Relaxed crystal structures

In2AsSeI (P3m1), relaxed in r2SCAN+rVV10:
{"group": "P3m1", "cell": {"a": 4.228, "c": 10.314}, "sites": [["In", "1a", 0, 0, 0], ["As", "1b", "1/3", "2/3", 0.0908], ["In", "1b", "1/3", "2/3", 0.3417], ["Se", "1c", "2/3", "1/3", 0.4483], ["I", "1a", 0, 0, 0.7399]]}

In2AsSeI (Pmn21), relaxed in r2SCAN+rVV10:
{"group": "Pmn2_1", "cell": {"a": 4.225, "b": 12.763, "c": 5.978}, "sites": [["In", "2a", 0, 0.088, 0], ["As", "2a", 0, 0.9163, 0.7584], ["Se", "2a", 0, 0.2653, 0.7789], ["In", "2a", 0, 0.7479, 0.0121], ["I", "2a", 0, 0.5808, 0.739]]}

In3AsSe2I2 (Imm2), relaxed in r2SCAN+rVV10:
{"group": "Imm2", "cell": {"a": 4.206, "b": 21.439, "c": 5.905}, "sites": [["In", "2a", 0, 0, 0], ["As", "2b", 0.5, 0, 0.2623], ["Se", "4d", 0, 0.1065, 0.7819], ["In", "4d", 0.5, 0.1016, 0.5095], ["I", "4d", 0.5, 0.2026, 0.242]]}

In3AsSe3 (Cm), relaxed in r2SCAN+rVV10:
{"group": "Cm", "cell": {"a": 8.218, "b": 8.294, "c": 7.207, "beta": 125.75}, "sites": [["In", "2a", 0.5, 0, 0], ["In", "4b", 0.5051, 0.2346, 0.4746], ["As", "2a", 0.3118, 0, 0.1895], ["Se", "2a", 0.8937, 0, 0.2229], ["Se", "4b", 0.8998, 0.2312, 0.7565]]}

In3AsSe3 (P63mc), relaxed in r2SCAN+rVV10:
{"group": "P6_3mc", "cell": {"a": 8.318, "c": 6.751}, "sites": [["In", "6c", 0.1746, 0.8254, 0.5], ["As", "2b", "1/3", "2/3", 0.3168], ["Se", "6c", 0.177, 0.823, 0.8917]]}

In3AsSe3 (Cmc21), relaxed in r2SCAN+rVV10:
{"group": "Cmc2_1", "cell": {"a": 8.287, "b": 8.222, "c": 11.699}, "sites": [["In", "4a", 0, 0.2384, 0], ["In", "8b", 0.2354, 0.997, 0.2367], ["As", "4a", 0, 0.9525, 0.094], ["Se", "4a", 0, 0.5174, 0.1104], ["Se", "8b", 0.2308, 0.7526, 0.8775]]}
